Relaxed surfaces of CsRbCu4F12 (Pmn21)

Miller indices refer to the conventional cell with roughly a = 7.2 Å, b = 6.9 Å, c = 10.2 Å. A slab's termination, or an adsorbate's site, needn't be the most stable one. Unless it was free, the lattice is the bulk crystal's, which may come from another functional.

A (101) slab (4 Cs, 16 Cu, 48 F and 4 Rb atoms, net moment 2.7 μB), relaxed in r2SCAN+rVV10 with the first 28 atoms held:
72
Lattice="7.0617 0 0 0 12.3864 0 0 0 26.8614" pbc="T T F"
Cu 1.754 1.03 11.712
Cu 5.308 7.223 11.712
Cs 5.212 3.119 12.43
Cs 1.849 9.312 12.43
F 3.292 0.408 12.704
F 3.769 6.601 12.704
F 1.504 2.558 12.832
F 6.469 6.179 12.809
F 5.558 8.751 12.832
F 0.593 12.372 12.809
F 2.909 4.464 14.029
F 4.153 10.658 14.029
F 5.563 0.555 14.231
F 1.499 6.748 14.231
F 0.236 4.218 14.412
F 6.826 10.411 14.412
Cu 3.767 0.069 14.57
Cu 1.767 3.07 14.646
Cu 3.295 6.262 14.57
Cu 5.294 9.263 14.646
Cu 6.828 6.085 14.695
Cu 0.234 12.278 14.695
F 3.381 1.916 14.905
F 3.681 8.109 14.905
F 5.03 5.594 15.044
F 2.032 11.787 15.044
F 0.609 1.759 15.305
F 6.453 7.953 15.305
F 3.049 0.318 8.184
F 1.684 2.663 8.187
F 4.013 6.511 8.184
F 5.378 8.856 8.187
F 0.319 0.252 8.253
F 6.743 6.445 8.253
Cu 3.432 2.118 8.618
Cu 3.629 8.312 8.618
Cu 7.04 2.069 8.717
F 3.942 3.944 8.71
Cu 5.328 5.242 8.652
Cu 0.022 8.263 8.717
F 3.12 10.137 8.71
Cu 1.734 11.436 8.652
F 5.215 1.588 8.924
F 1.847 7.782 8.924
F 6.628 3.905 9.075
F 0.434 10.098 9.075
Rb 1.861 5.246 10.256
Rb 5.201 11.439 10.256
F 2.911 2.059 10.641
F 4.15 8.252 10.641
F 0.24 1.581 10.746
F 5.05 5.686 10.668
F 6.822 7.774 10.746
F 2.011 11.879 10.668
F 4.171 0.026 16.448
F 2.058 3.633 16.414
F 2.891 6.219 16.448
F 5.004 9.826 16.414
F 0.189 5.74 16.502
F 6.873 11.933 16.502
Rb 5.361 3.061 16.929
Rb 1.701 9.254 16.929
Cu 1.73 5.157 17.594
Cu 5.332 11.35 17.594
Cs 1.777 1.066 18.275
Cs 5.284 7.26 18.275
F 5.622 0.519 18.545
F 0.547 4.064 18.494
F 3.265 4.623 18.471
F 1.44 6.712 18.545
F 6.515 10.258 18.494
F 3.796 10.816 18.471

A (010) slab (4 Cs, 16 Cu, 48 F and 4 Rb atoms, net moment 3.7 μB), relaxed in r2SCAN+rVV10 with the first 32 atoms held:
72
Lattice="7.1452 0 0 0.0069 10.1226 0 0 0 30.9753" pbc="T T F"
F 5.807 6.135 12.195
F 2.083 3.584 12.579
F 5.13 3.589 12.605
F 3.577 5.667 13.455
F 7.139 8.307 13.456
Cs 3.577 8.823 13.638
Cu 1.783 5.08 13.72
Cu 5.355 5.055 13.734
Rb 7.126 1.278 13.794
F 3.564 1.834 13.989
F 0.005 4.452 13.984
F 1.566 6.53 14.879
F 5.65 6.541 14.895
F 2.253 4.006 15.252
F 4.875 3.98 15.34
Cu 7.136 7.704 15.254
F 1.306 9.041 15.635
Cu 3.56 2.643 15.722
F 5.829 9.067 15.724
F 2.074 1.48 16.081
F 5.136 1.469 16.097
F 7.14 6.896 16.987
F 3.581 9.513 16.992
Rb 3.557 6.34 17.181
Cu 1.785 10.116 17.241
Cu 5.352 0.018 17.255
Cs 7.146 3.762 17.337
F 0.001 0.606 17.521
F 3.563 3.245 17.519
F 5.659 8.645 18.397
F 1.561 8.65 18.37
F 2.231 1.074 18.78
F 2.343 3.821 8.237
F 4.831 3.805 8.207
Cu 3.584 2.601 8.546
F 2.258 1.345 8.82
F 4.902 1.329 8.796
F 3.586 9.369 9.911
F 0 0.515 10.042
F 7.119 6.703 9.97
Cs 7.146 3.64 10.095
Cu 1.84 10.118 10.104
Cu 5.322 10.108 10.085
Rb 3.601 6.077 10.19
F 3.63 3.236 10.56
F 5.723 8.639 11.198
F 1.467 8.661 11.219
F 2.257 1.16 11.749
Cu 7.138 7.432 11.651
F 4.932 1.155 11.837
F 1.356 6.182 12.148
Cu 3.588 2.433 12.208
F 4.925 1.121 18.827
Cu 0.018 7.494 18.768
F 1.362 6.217 19.139
F 5.833 6.221 19.226
Cu 3.562 2.371 19.324
F 2.147 3.578 19.777
F 5.036 3.6 19.756
F 0.061 8.297 20.416
Rb 0.025 1.015 20.786
Cu 1.746 5.046 20.891
Cu 5.409 5.057 20.871
F 3.577 5.576 20.933
Cs 3.577 8.702 20.88
F 3.543 1.641 21.005
F 0.01 4.308 21.064
F 1.333 6.39 22.179
F 5.834 6.406 22.156
Cu 0.015 7.662 22.429
F 5.919 8.883 22.738
F 1.262 8.867 22.768

A (011) slab (4 Cs, 16 Cu, 48 F and 4 Rb atoms), relaxed in r2SCAN+rVV10 with the first 28 atoms held:
72
Lattice="7.1452 0 0 0.0069 12.3424 0 0 0 27.0331" pbc="T T F"
F 5.807 6.916 11.705
F 1.329 6.995 11.653
F 3.581 10.982 11.78
Cu 7.136 8.296 12.09
F 2.074 0.874 12.228
F 5.136 0.856 12.235
F 0.005 4.512 12.209
Cu 5.355 5.149 12.349
Cu 1.785 11.334 12.33
Cu 1.783 5.177 12.352
F 1.561 9.486 12.417
F 5.659 9.466 12.436
Cu 5.359 11.346 12.355
F 3.577 5.811 12.471
Cu 3.56 2.034 12.6
F 0.008 11.676 12.909
F 2.253 3.421 12.994
F 4.875 3.349 13.051
F 7.139 7.975 13.982
F 1.566 5.704 14.132
F 5.65 5.704 14.151
F 2.237 11.34 14.21
F 4.905 11.318 14.303
F 3.563 1.499 14.418
Cs 3.577 8.295 14.427
Cs 0.001 2.027 14.565
Cu 7.136 6.453 15.111
Cu 3.567 12.177 15.373
F 1.426 9.813 8.397
F 5.707 9.828 8.377
F 0.009 12.147 8.432
Cs 3.534 0.135 8.565
F 4.899 3.049 8.566
F 2.197 3.077 8.587
F 3.583 5.517 8.617
Cs 0.02 6.003 8.837
Cu 7.135 10.525 9.3
Cu 3.564 3.907 9.512
Rb 3.595 8.412 10.099
Rb 7.093 2.006 10.197
F 7.11 8.835 10.297
F 1.312 11.336 10.514
F 5.787 11.361 10.497
F 5.098 4.599 10.575
F 2.1 4.652 10.585
F 3.577 2.401 10.748
F 0.03 4.837 16.066
F 5.825 7.246 16.235
F 1.31 7.284 16.17
F 2.127 0.55 16.332
F 4.95 0.572 16.408
F 3.537 10.62 16.402
Rb 3.528 4.263 16.533
Rb 0.054 10.328 16.913
F 5.784 2.901 17.801
F 1.335 2.881 17.851
F 3.566 6.8 17.918
Cu 7.143 4.22 18.083
Cu 5.371 7.276 18.234
F 7.138 0.592 18.258
Cu 1.824 1.103 18.33
Cu 5.329 1.114 18.307
Cu 1.747 7.259 18.263
F 4.957 9.125 18.346
F 2.217 9.092 18.368
F 1.4 5.413 18.536
F 5.749 5.44 18.488
Cu 3.567 10.425 18.496
F 3.578 1.737 18.642
F 7.131 7.762 18.72
F 2.207 11.677 18.911
F 4.913 11.706 18.886

A (110) slab (6 Cs, 24 Cu, 72 F and 6 Rb atoms, net moment 0.2 μB), relaxed in r2SCAN+rVV10 with the first 50 atoms held:
108
Lattice="10.046 0 0 0.0049 10.1226 0 0 0 31.8267" pbc="T T F"
F 9.13 8.652 12.787
F 3.571 3.982 12.964
F 8.404 6.173 13.193
F 4.435 6.543 13.19
F 6.506 8.308 13.213
F 1.49 9.515 13.226
Rb 1.339 6.342 13.346
Rb 6.259 1.28 13.448
F 9.318 1.076 13.553
F 1.106 3.247 13.591
F 6.143 4.454 13.598
F 3.225 1.471 13.686
F 3.98 9.069 13.905
F 8.608 3.586 14.06
Cu 5.24 7.707 14.49
Cu 2.564 0.021 14.663
Cu 7.593 5.082 14.66
Cu 9.93 2.429 14.824
F 6.624 6.533 15.331
F 1.108 1.112 15.491
F 9.055 5.67 15.732
F 4.024 6.899 15.725
F 1.98 8.648 15.686
F 5.907 9.044 15.685
Cs 8.926 8.826 15.861
Cs 3.782 3.765 15.98
F 3.654 0.609 16.113
F 8.67 1.838 16.104
F 6.851 4.009 16.08
F 0.711 3.592 16.22
F 1.48 6.139 16.403
F 6.14 1.483 16.545
Cu 2.759 7.491 17
Cu 0.077 5.058 17.18
Cu 5.119 10.12 17.164
Cu 7.45 2.647 17.334
F 4.166 8.654 17.809
F 8.653 3.984 17.986
F 3.44 6.175 18.216
F 9.517 6.545 18.213
F 1.542 8.311 18.235
F 6.572 9.518 18.249
Rb 6.421 6.344 18.368
Rb 1.295 1.283 18.47
F 4.354 1.078 18.575
F 6.188 3.25 18.614
F 1.179 4.456 18.621
F 8.307 1.473 18.709
F 9.062 9.072 18.927
F 3.644 3.589 19.082
F 1.44 8.497 8.338
F 4.12 1.091 8.649
Rb 1.271 1.289 8.564
F 1.068 4.372 8.623
F 8.399 1.434 8.66
F 8.861 8.911 8.767
F 3.631 3.659 9.039
Cu 0.21 7.809 9.473
Cu 7.708 0.054 9.615
Cu 2.425 4.988 9.653
Cu 4.819 2.352 9.753
F 6.215 1.129 10.241
F 1.5 6.568 10.187
Cs 8.733 3.814 10.649
F 9.007 6.926 10.633
Cs 3.884 8.806 10.608
F 3.856 5.686 10.734
F 7.012 8.752 10.673
F 0.809 9.215 10.774
F 5.646 3.6 11.003
F 8.657 0.72 11.225
F 3.591 1.806 11.221
F 1.714 3.964 11.178
F 6.439 6.176 11.404
F 1.063 1.513 11.596
Cu 7.733 7.498 11.938
Cu 5.027 5.06 12.097
Cu 0.037 0.036 12.189
Cu 2.379 2.642 12.353
Cu 0.281 7.718 19.493
Cu 2.636 5.116 19.632
Cu 7.662 0.026 19.746
Cu 4.971 2.445 19.888
F 1.656 6.584 20.277
F 6.236 1.143 20.461
F 4.1 5.774 20.566
F 0.992 9.078 20.577
F 9.17 6.913 20.697
F 7.074 8.691 20.857
F 1.914 4.099 21.032
F 8.851 0.615 21.136
F 3.698 1.861 21.183
F 5.778 3.701 21.231
Cs 8.847 3.733 21.247
Cs 3.964 8.872 21.158
F 6.523 6.208 21.509
F 1.204 1.409 21.777
Cu 7.867 7.422 22.091
Cu 5.022 5.136 22.184
Cu 0.192 9.948 22.187
Cu 2.442 2.727 22.368
F 8.923 8.779 22.902
F 3.792 3.91 23
F 4.362 6.523 23.143
F 8.571 6.158 23.188
F 1.517 9.204 23.176
Rb 1.428 6.275 23.284
F 1.208 3.42 23.497

A (100) slab (4 Cs, 16 Cu, 48 F and 4 Rb atoms), relaxed in r2SCAN+rVV10 with the first 34 atoms held:
72
Lattice="7.0617 0 0 0 10.1226 0 0 0 31.6213" pbc="T T F"
F 4.153 6.537 12.543
F 0.593 8.642 12.536
F 6.826 6.115 12.713
F 3.292 9.047 12.693
F 1.504 0.607 14.038
Cs 5.212 1.297 14.034
Rb 1.694 3.78 14.016
F 5.029 4.453 14.036
F 2.032 6.875 14.023
Cu 0.234 7.477 14.021
Cu 3.767 7.694 14.021
F 5.563 8.286 14.025
F 6.914 6.139 15.335
F 3.381 9.01 15.361
F 4.179 6.53 15.59
F 0.609 8.65 15.598
Cu 5.308 5.064 15.814
Cu 1.767 10.101 15.815
F 2.909 1.473 16.116
F 6.469 3.578 16.108
F 0.236 1.051 16.286
F 3.769 3.983 16.265
F 5.03 1.811 17.596
Cu 6.828 2.413 17.594
Cu 3.295 2.63 17.594
F 1.499 3.222 17.598
F 5.558 5.666 17.611
Cs 1.849 6.356 17.606
Rb 5.368 8.839 17.588
F 2.033 9.512 17.609
F 0.148 1.075 18.908
F 3.681 3.946 18.933
F 2.883 1.466 19.163
F 6.453 3.587 19.17
F 6.482 5.758 8.045
F 4.001 5.979 8.256
Cu 5.179 4.731 8.599
F 6.38 3.395 8.901
F 3.811 3.577 8.987
F 1.532 2.911 10.241
Cs 1.669 5.995 10.176
F 5.044 1.562 10.396
Cu 6.804 2.304 10.4
F 2.086 9.569 10.449
Cu 3.361 2.452 10.462
F 5.545 5.676 10.531
Rb 5.24 8.611 10.734
F 0.166 0.969 11.652
F 3.726 4.062 11.796
F 2.911 1.499 12.031
F 6.459 3.587 12.022
Cu 5.299 5.044 12.249
Cu 1.775 10.098 12.178
Cu 1.697 0 19.379
Cu 5.235 5.008 19.457
F 4.074 6.539 19.63
F 0.5 8.663 19.551
F 3.196 9.101 19.888
F 6.782 6.027 19.985
Rb 1.782 3.518 20.941
F 1.378 0.599 21.093
F 4.862 4.477 21.174
F 1.919 6.66 21.203
Cu 0.16 7.408 21.214
Cu 3.615 7.528 21.165
Cs 5.319 0.985 21.447
F 5.436 8.014 21.377
F 0.6 8.462 22.737
F 3.171 8.633 22.655
Cu 1.801 9.803 23.026
F 2.981 0.945 23.323
F 0.501 0.713 23.583

A (201) slab (8 Cs, 32 Cu, 96 F and 8 Rb atoms, net moment 4.1 μB), relaxed in r2SCAN+rVV10 with the first 50 atoms held:
144
Lattice="7.0617 0 0 0 21.4646 0 0 0 29.7869" pbc="T T F"
F 2.033 11.348 12.581
F 6.453 15.826 12.656
Rb 5.368 10.707 12.785
F 5.563 20.918 12.98
F 6.469 5.253 13.141
F 3.769 5.688 13.154
F 0.148 13.371 13.244
Cu 0.234 20.154 13.245
Cu 3.767 20.359 13.173
F 2.883 13.824 13.355
F 2.032 19.587 13.447
Cs 1.849 8.371 13.629
F 2.909 3.271 13.849
F 5.558 7.722 13.863
F 3.381 0.581 13.998
Cu 1.767 1.761 14.063
Cu 1.754 12.516 14.054
F 0.236 2.93 14.15
F 0.609 0.321 14.341
F 5.029 17.308 14.266
Rb 1.694 16.667 14.47
F 1.499 5.413 14.665
F 0.593 11.213 14.826
F 3.292 11.647 14.839
Cu 6.828 4.649 14.93
Cu 3.295 4.854 14.858
F 6.914 19.33 14.929
F 4.179 19.784 15.04
F 5.03 4.082 15.132
Cs 5.212 14.331 15.314
F 4.153 9.231 15.534
F 1.504 13.681 15.548
F 3.681 6.541 15.683
Cu 5.294 7.721 15.748
Cu 5.308 18.476 15.739
F 6.826 8.889 15.835
F 2.033 1.803 15.951
F 6.453 6.281 16.026
Rb 5.368 1.162 16.155
F 5.563 11.373 16.349
Cu 3.767 10.813 16.542
F 6.469 17.172 16.511
F 3.769 17.607 16.524
F 0.148 3.825 16.614
Cu 0.234 10.609 16.615
F 2.883 4.279 16.725
F 2.032 10.042 16.817
Cs 1.849 20.29 16.999
F 2.909 15.19 17.218
F 5.558 19.641 17.233
F 6.651 16.867 8.144
F 4.158 17.275 8.232
F 5.249 1.237 8.39
F 4.733 4.006 8.543
F 6.942 6.995 8.662
Cs 5.273 12.067 8.738
F 4.238 6.836 8.836
Cu 6.126 2.698 8.864
Cu 5.696 5.616 8.935
F 1.37 10.969 8.897
Cu 5.278 16.112 8.944
F 0.034 4.293 9.118
Rb 4.887 20.22 9.339
F 2.031 20.942 9.266
F 5.553 9.167 9.482
F 6.394 14.834 9.68
F 3.889 15.197 9.652
F 0.307 1.636 9.83
Cu 0.22 8.412 9.843
Cu 3.805 8.452 9.756
F 2.031 7.847 9.906
F 2.952 2.001 10.093
Cs 1.686 17.845 10.064
Rb 2.385 4.785 10.431
F 3.356 10.151 10.521
F 2.89 12.782 10.483
Cu 1.808 0.672 10.639
F 5.577 17.415 10.576
Cu 1.731 11.258 10.664
F 0.221 12.428 10.801
F 5.097 5.32 10.951
F 0.567 9.798 11.101
F 1.5 14.963 11.281
Cu 3.307 14.389 11.432
F 6.825 7.282 11.548
Cu 6.84 14.223 11.526
F 0.614 20.827 11.505
F 3.325 21.24 11.483
F 4.19 7.835 11.684
F 5.055 13.623 11.702
Cs 5.228 2.355 12.073
F 1.503 1.755 12.208
F 3.739 16.08 12.237
F 4.127 18.785 12.203
Cu 5.316 6.524 12.374
Cu 5.308 17.295 12.383
F 6.869 18.409 12.521
F 3.371 12.499 17.312
Cu 1.705 2.991 17.437
Cu 1.785 13.657 17.432
Rb 1.627 7.214 17.62
F 0.599 12.224 17.644
F 0.277 14.833 17.615
F 4.888 7.749 17.657
F 0.515 1.664 18.057
F 6.922 9.795 18.237
F 1.509 17.337 18.154
F 3.179 2.206 18.303
Cu 3.313 16.726 18.276
F 4.104 10.064 18.44
Cu 6.838 16.596 18.373
F 5.058 15.982 18.543
F 4.102 21.184 18.662
F 1.401 4.142 18.897
Cs 5.439 4.694 18.9
F 3.734 18.447 19.011
Cu 5.205 8.798 19.134
Cu 5.22 19.692 19.147
F 2.163 13.592 19.223
F 6.805 20.777 19.309
F 6.394 18.226 19.406
F 6.311 7.539 19.692
Rb 5.109 13.368 19.735
Cu 3.69 1.053 19.941
F 5.484 1.639 19.905
Cu 0.196 1.033 20.026
F 3.323 7.696 19.972
F 1.949 0.281 20.222
F 0.255 15.803 20.164
F 2.754 16.123 20.272
F 5.455 9.831 20.543
Cs 1.602 10.697 20.452
F 3.271 5.147 20.747
Rb 1.736 18.927 20.817
Cu 1.954 3.769 20.941
Cu 1.625 14.844 20.862
F 4.722 20.014 20.878
Cu 2.228 6.665 21.002
F 3.283 2.443 21.119
F 0.571 2.528 21.128
F 0.464 13.638 21.411
F 0.971 5.364 21.476
F 1.34 8.06 21.587
F 2.945 14.029 21.686

A (112) slab (6 Cs, 24 Cu, 72 F and 6 Rb atoms, net moment 0.7 μB), relaxed in r2SCAN+rVV10 with the first 42 atoms held:
108
Lattice="10.046 0 0 -0.1132 14.2575 0 0 0 28.2076" pbc="T T F"
F 0.988 6.597 12.096
F 3.453 7.561 12.167
Cu 4.996 1.774 12.341
Cu 0.04 12.666 12.309
Cu 9.812 5.148 12.394
Cu 4.923 8.891 12.353
F 6.326 10.205 12.562
F 8.87 11.222 12.617
F 6.449 0.582 12.687
F 8.49 6.508 12.666
F 6.022 3.264 12.949
F 8.552 3.826 12.886
F 8.826 14.045 12.854
F 6.025 7.449 12.951
F 6.826 12.491 13.821
F 8.286 8.954 13.874
Cu 7.605 10.745 13.938
Cu 7.528 0.015 14.149
F 4.236 1.546 14.104
Cu 7.475 7.146 14.147
Rb 1.221 8.966 14.101
F 4.317 9.218 14.133
Cs 3.726 12.494 14.071
F 0.707 12.773 14.1
Rb 1.177 1.765 14.174
F 0.593 4.99 14.204
Cs 3.664 5.281 14.156
Cu 7.331 3.534 14.328
F 6.732 5.384 14.399
F 8.189 1.733 14.477
F 8.937 6.808 15.322
F 9.012 10.999 15.333
F 6.387 10.456 15.393
F 6.071 0.207 15.505
F 6.506 7.703 15.645
F 8.505 13.669 15.592
F 6.07 3.06 15.662
F 8.535 4.024 15.733
Cu -0.041 5.354 15.919
Cu 5.122 9.129 15.875
Cu -0.081 12.494 15.907
Cu 4.848 1.611 15.96
F 9.16 4.042 8.189
F 9.046 13.701 8.154
F 9.051 6.557 8.363
F 8.908 11.212 8.42
Cu 0.097 12.438 8.681
Cu 0.186 5.312 8.75
F 1.404 13.702 8.931
F 1.478 4.046 9.082
F 1.296 11.097 9.055
F 1.393 6.629 9.184
F 2.244 1.731 10.13
Cs 9.173 1.75 10.187
F 3.377 12.411 10.229
Cs 8.873 8.831 10.342
Cu 2.611 14.16 10.342
F 1.909 8.909 10.442
Cu 2.54 10.708 10.44
Cu 2.558 3.556 10.557
F 9.314 12.755 10.638
F 5.662 2.121 10.664
F 9.176 5.113 10.665
F 3.305 5.322 10.702
Cu 2.454 7.07 10.679
F 5.489 8.475 10.65
Rb 6.322 5.305 10.893
Rb 6.467 12.543 10.851
F 4.045 0.235 11.678
F 3.84 10.336 11.738
F 1.229 14.062 11.923
F 0.975 3.775 11.967
F 1.313 11.309 11.965
F 3.557 3.022 12.057
F 1.356 6.615 16.121
F 3.561 3.019 16.245
F 1.361 11.345 16.189
F 3.541 0.278 16.292
F 3.943 7.628 16.292
F 3.874 10.556 16.382
F 0.973 3.89 16.496
F 0.835 14.04 16.468
Rb 6.503 5.452 17.379
F 3.443 5.346 17.603
F 9.335 5.704 17.595
Cu 2.693 7.135 17.605
F 5.776 9.212 17.602
F 9.238 12.195 17.58
Rb 6.37 12.326 17.559
F 5.347 1.574 17.714
F 2.127 8.953 17.732
Cu 2.616 3.594 17.757
Cu 2.616 10.8 17.767
Cu 2.431 14.188 17.842
Cs 9.031 8.929 17.918
Cs 9.089 1.748 18.019
F 3.375 12.534 18.027
F 2.099 1.791 18.124
F 1.601 6.736 19.106
F 1.362 11.109 19.176
F 1.638 4.164 19.266
F 1.296 13.722 19.283
Cu 0.358 5.449 19.52
Cu 0.075 12.377 19.548
F 9.245 4.19 19.904
F 8.906 13.599 19.907
F 9.287 6.702 20.024
F 9.01 11.093 19.999
